Relaxed structures: Ba2MgTeO6

In Ba2MgTeO6, one Te atom in 4 was replaced by V, Ta or W. All runs used one cell of 40 atoms, in which the atoms and the lattice relaxed.

Ba2MgTeO6 (Fm-3m), relaxed in r2SCAN+D3(BJ)-ATM:
{"group": "Fm-3m", "cell": {"a": 8.114}, "sites": [["Ba", "8c", 0.25, 0.25, 0.25], ["Mg", "4a", 0, 0, 0], ["O", "24e", 0, 0, 0.2614], ["Te", "4b", 0, 0, 0.5]]}

Ba2MgTeO6 (Fm-3m), relaxed in HISS:
{"group": "Fm-3m", "cell": {"a": 8.085}, "sites": [["Ba", "8c", 0.25, 0.25, 0.25], ["Mg", "4a", 0, 0, 0], ["O", "24e", 0, 0, 0.2636], ["Te", "4b", 0, 0, 0.5]]}

V substituting for Te in Ba2MgTeO6 (Fm-3m), 1 in 4, spin-polarized, relaxed in r2SCAN:
{"group": "Pm-3m", "cell": {"a": 8.11}, "sites": [["Ba", "8g", 0.2529, 0.2529, 0.2529], ["Mg", "1a", 0, 0, 0], ["Mg", "3c", 0, 0.5, 0.5], ["O", "6e", 0, 0, 0.2621], ["O", "6f", 0.2658, 0.5, 0.5], ["O", "12h", 0, 0.239, 0.5], ["Te", "3d", 0, 0, 0.5], ["V", "1b", 0.5, 0.5, 0.5]]}

V substituting for Te in Ba2MgTeO6 (Fm-3m), 1 in 4, spin-polarized, relaxed in PBEsol (doubtful):
{"group": "Pm-3m", "cell": {"a": 8.071}, "sites": [["Ba", "8g", 0.2548, 0.2548, 0.2548], ["Mg", "1a", 0, 0, 0], ["Mg", "3c", 0, 0.5, 0.5], ["O", "6e", 0, 0, 0.2606], ["O", "6f", 0.2647, 0.5, 0.5], ["O", "12h", 0, 0.2405, 0.5], ["Te", "3d", 0, 0, 0.5], ["V", "1b", 0.5, 0.5, 0.5]]}

V substituting for Te in Ba2MgTeO6 (Fm-3m), 1 in 4, spin-polarized, relaxed in r2SCAN+D3(BJ)-ATM:
{"group": "Pm-3m", "cell": {"a": 8.085}, "sites": [["Ba", "8g", 0.2529, 0.2529, 0.2529], ["Mg", "1a", 0, 0, 0], ["Mg", "3c", 0, 0.5, 0.5], ["O", "6e", 0, 0, 0.2617], ["O", "6f", 0.2655, 0.5, 0.5], ["O", "12h", 0, 0.2394, 0.5], ["Te", "3d", 0, 0, 0.5], ["V", "1b", 0.5, 0.5, 0.5]]}

Ta substituting for Te in Ba2MgTeO6 (Fm-3m), 1 in 4, spin-polarized, relaxed in r2SCAN:
{"group": "Pm-3m", "cell": {"a": 8.156}, "sites": [["Ba", "8g", 0.2517, 0.2517, 0.2517], ["Mg", "1a", 0, 0, 0], ["Mg", "3c", 0, 0.5, 0.5], ["O", "6e", 0, 0, 0.2619], ["O", "6f", 0.2548, 0.5, 0.5], ["O", "12h", 0, 0.237, 0.5], ["Ta", "1b", 0.5, 0.5, 0.5], ["Te", "3d", 0, 0, 0.5]]}

Ta substituting for Te in Ba2MgTeO6 (Fm-3m), 1 in 4, spin-polarized, relaxed in PBEsol:
{"group": "Pm-3m", "cell": {"a": 8.12}, "sites": [["Ba", "8g", 0.252, 0.252, 0.252], ["Mg", "1a", 0, 0, 0], ["Mg", "3c", 0, 0.5, 0.5], ["O", "6e", 0, 0, 0.2604], ["O", "6f", 0.2543, 0.5, 0.5], ["O", "12h", 0, 0.2386, 0.5], ["Ta", "1b", 0.5, 0.5, 0.5], ["Te", "3d", 0, 0, 0.5]]}

Ta substituting for Te in Ba2MgTeO6 (Fm-3m), 1 in 4, spin-polarized, relaxed in r2SCAN+D3(BJ)-ATM:
{"group": "Pm-3m", "cell": {"a": 8.132}, "sites": [["Ba", "8g", 0.2517, 0.2517, 0.2517], ["Mg", "1a", 0, 0, 0], ["Mg", "3c", 0, 0.5, 0.5], ["O", "6e", 0, 0, 0.2616], ["O", "6f", 0.2545, 0.5, 0.5], ["O", "12h", 0, 0.2373, 0.5], ["Ta", "1b", 0.5, 0.5, 0.5], ["Te", "3d", 0, 0, 0.5]]}

W substituting for Te in Ba2MgTeO6 (Fm-3m), 1 in 4, relaxed in r2SCAN:
{"group": "Pm-3m", "cell": {"a": 8.131}, "sites": [["Ba", "8g", 0.2506, 0.2506, 0.2506], ["Mg", "1a", 0, 0, 0], ["Mg", "3c", 0, 0.5, 0.5], ["O", "6e", 0, 0, 0.2616], ["O", "6f", 0.2621, 0.5, 0.5], ["O", "12h", 0, 0.2382, 0.5], ["Te", "3d", 0, 0, 0.5], ["W", "1b", 0.5, 0.5, 0.5]]}

W substituting for Te in Ba2MgTeO6 (Fm-3m), 1 in 4, relaxed in PBEsol:
{"group": "Pm-3m", "cell": {"a": 8.096}, "sites": [["Ba", "8g", 0.2507, 0.2507, 0.2507], ["Mg", "1a", 0, 0, 0], ["Mg", "3c", 0, 0.5, 0.5], ["O", "6e", 0, 0, 0.2601], ["O", "6f", 0.2613, 0.5, 0.5], ["O", "12h", 0, 0.2398, 0.5], ["Te", "3d", 0, 0, 0.5], ["W", "1b", 0.5, 0.5, 0.5]]}

W substituting for Te in Ba2MgTeO6 (Fm-3m), 1 in 4, relaxed in r2SCAN+D3(BJ)-ATM:
{"group": "Pm-3m", "cell": {"a": 8.108}, "sites": [["Ba", "8g", 0.2505, 0.2505, 0.2505], ["Mg", "1a", 0, 0, 0], ["Mg", "3c", 0, 0.5, 0.5], ["O", "6e", 0, 0, 0.2613], ["O", "6f", 0.2617, 0.5, 0.5], ["O", "12h", 0, 0.2386, 0.5], ["Te", "3d", 0, 0, 0.5], ["W", "1b", 0.5, 0.5, 0.5]]}

W substituting for Te in Ba2MgTeO6 (Fm-3m), 1 in 4, relaxed in HISS:
{"group": "Pm-3m", "cell": {"a": 8.082}, "sites": [["Ba", "8g", 0.2504, 0.2504, 0.2504], ["Mg", "1a", 0, 0, 0], ["Mg", "3c", 0, 0.5, 0.5], ["O", "6e", 0, 0, 0.2635], ["O", "6f", 0.2633, 0.5, 0.5], ["O", "12h", 0, 0.2364, 0.5], ["Te", "3d", 0, 0, 0.5], ["W", "1b", 0.5, 0.5, 0.5]]}
